Relaxed point defects in Al5SbAs4 (I-4)

Each is one defect in a periodic cell, named by the atoms that it adds and removes. Nearby atoms may have rearranged, and its site needn't be the most stable one. Unless it was free, the lattice is the bulk crystal's, which may come from another functional.

One Al vacancy (Al29As24Sb6), relaxed in r2SCAN+rVV10:
59
Lattice="4.5524 4.5524 8.644 -4.5524 -4.5524 8.644 9.1049 -9.1049 17.2881" pbc="T T T"
Al -1.013 -1.933 4.189
Sb -0.003 -0.058 5.744
Al 3.55 2.644 7.053
Al 1.904 -1.004 7.303
As 2.691 0.924 8.61
As 1.012 -2.851 8.677
Al -0.928 -1.974 9.983
Al 4.499 0.004 10.06
Al 2.793 -3.689 10.235
As 1.756 -5.511 11.514
As -1.791 -3.709 11.526
As 3.658 -1.78 11.55
As 5.443 1.755 11.529
Al 3.578 -6.516 12.82
Al 5.567 -2.643 12.874
Al -0.007 -4.619 12.987
Al 1.868 -0.963 13.033
Sb 4.523 -4.575 14.351
As 0.878 -2.786 14.377
As 2.768 0.876 14.397
As -0.871 -6.439 14.481
As 6.426 -0.932 14.496
Al 1.021 -7.318 15.852
Al 6.416 -5.552 15.888
Al 2.627 -3.614 15.896
Al 8.266 -1.96 15.852
Al 4.571 -0.028 15.852
As 5.41 -7.349 17.249
As 1.754 -5.454 17.271
As 7.304 -3.718 17.268
As 3.624 -1.818 17.264
Al 3.545 -6.491 18.624
Al 5.496 -2.689 18.6
Al 9.093 -4.595 18.731
Al 7.145 -8.182 18.782
Al 1.881 -0.996 18.802
As 2.591 -8.262 19.992
As 9.925 -2.671 19.986
As 6.265 -10.045 20.122
As 8.173 -6.403 20.148
Sb 4.536 -4.584 20.153
Al 4.4 -9.138 21.475
Al 10.043 -7.241 21.493
Al 6.439 -5.56 21.683
Al 2.645 -3.635 21.717
As 3.606 -10.921 22.991
As 5.415 -7.396 22.979
As 10.869 -5.444 22.953
As 7.31 -3.694 23.028
Al 5.483 -11.775 24.36
Al 7.176 -8.177 24.548
Al 9.082 -4.624 24.453
As 6.346 -10.068 25.911
As 7.978 -6.279 25.877
Sb 13.627 -4.579 25.902
Sb 4.977 -4.806 26.271
Al 9.9 -7.16 27.189
Sb 9.07 -9.108 28.765
Al 7.104 -8.085 30.199
